Relaxed crystal structures

Rb3Pd4F12 (Im-3m), relaxed in r2SCAN:
{"group": "Im-3m", "cell": {"a": 8.457}, "sites": [["Rb", "6b", 0, 0.5, 0.5], ["Pd", "8c", 0.25, 0.25, 0.25], ["F", "24h", 0, 0.2566, 0.2566]]}

Rb3Pd4F12 (R-3m), relaxed in r2SCAN:
{"group": "R-3m", "cell": {"a": 11.96, "c": 14.707}, "sites": [["Pd", "3a", 0, 0, 0], ["Pd", "3b", 0, 0, 0.5], ["Pd", "9d", 0.5, 0, 0.5], ["Pd", "9e", 0.5, 0, 0], ["Rb", "18h", 0.1675, 0.335, 0.0835], ["F", "18h", 0.917, 0.834, 0.0776], ["F", "36i", 0.2593, 0.2543, 0.2484], ["F", "18h", 0.0855, 0.171, 0.4221]]}

KPd4F12 (Im-3), relaxed in r2SCAN:
{"group": "Im-3", "cell": {"a": 7.937}, "sites": [["K", "2a", 0, 0, 0], ["Pd", "8c", 0.25, 0.25, 0.25], ["F", "24g", 0, 0.199, 0.2836]]}

KPd4F12 (R-3), relaxed in r2SCAN:
{"group": "R-3", "cell": {"a": 11.113, "c": 6.932}, "sites": [["K", "3a", 0, 0, 0], ["Pd", "3b", 0, 0, 0.5], ["Pd", "9d", 0.5, 0, 0.5], ["F", "18f", 0.1667, 0.133, 0.3135], ["F", "18f", 0.0268, 0.2533, 0.0732]]}

CoPd2F9 (P321), relaxed in r2SCAN:
{"group": "P321", "cell": {"a": 5.082, "c": 7.13}, "sites": [["Co", "1a", 0, 0, 0], ["Pd", "2d", "1/3", "2/3", 0.3333], ["F", "3f", 0.629, 0, 0.5], ["F", "6g", 0.0556, 0.3228, 0.1707]]}

CoPd2F9 (P-3), relaxed in r2SCAN:
{"group": "P-3", "cell": {"a": 4.974, "c": 13.785}, "sites": [["Pd", "1a", 0, 0, 0], ["Pd", "1b", 0, 0, 0.5], ["Pd", "2d", "1/3", "2/3", 0.1747], ["Co", "2d", "1/3", "2/3", 0.6633], ["F", "6g", 0.0212, 0.3491, 0.0916], ["F", "6g", 0.6448, 0.9994, 0.2557], ["F", "6g", 0.6916, 0.6645, 0.4189]]}

NaPdF3 (P-1), relaxed in r2SCAN:
{"group": "P-1", "cell": {"a": 6.646, "b": 6.78, "c": 7.324, "alpha": 116.44, "beta": 106.22, "gamma": 91.49}, "sites": [["Na", "1a", 0, 0, 0], ["Na", "1b", 0, 0, 0.5], ["Na", "2i", 0.4897, 0.2565, 0.4909], ["Pd", "1c", 0, 0.5, 0], ["Pd", "1g", 0, 0.5, 0.5], ["Pd", "2i", 0.4731, 0.2404, 0.965], ["F", "2i", 0.1138, 0.2216, 0.3664], ["F", "2i", 0.1222, 0.6354, 0.3506], ["F", "2i", 0.1637, 0.2185, 0.9156], ["F", "2i", 0.2205, 0.7499, 0.0068], ["F", "2i", 0.3949, 0.0718, 0.6512], ["F", "2i", 0.467, 0.601, 0.7228]]}

NaPdF3 (Pnma), relaxed in r2SCAN:
{"group": "Pnma", "cell": {"a": 5.87, "b": 8.033, "c": 5.565}, "sites": [["Na", "4c", 0.0676, 0.25, 0.9795], ["Pd", "4b", 0, 0, 0.5], ["F", "4c", 0.4363, 0.25, 0.1333], ["F", "8d", 0.3075, 0.0695, 0.6864]]}

NaPdF3 (P-1), relaxed in HSE06:
{"group": "P-1", "cell": {"a": 6.695, "b": 6.85, "c": 7.389, "alpha": 116.59, "beta": 105.43, "gamma": 91.36}, "sites": [["Na", "1a", 0, 0, 0], ["Na", "1b", 0, 0, 0.5], ["Na", "2i", 0.4891, 0.2571, 0.4915], ["Pd", "1c", 0, 0.5, 0], ["Pd", "1g", 0, 0.5, 0.5], ["Pd", "2i", 0.4738, 0.2417, 0.9659], ["F", "2i", 0.1096, 0.2228, 0.3666], ["F", "2i", 0.1155, 0.6308, 0.3461], ["F", "2i", 0.1692, 0.2244, 0.9248], ["F", "2i", 0.2236, 0.7471, 0.0111], ["F", "2i", 0.3979, 0.0755, 0.6569], ["F", "2i", 0.4674, 0.6037, 0.7263]]}
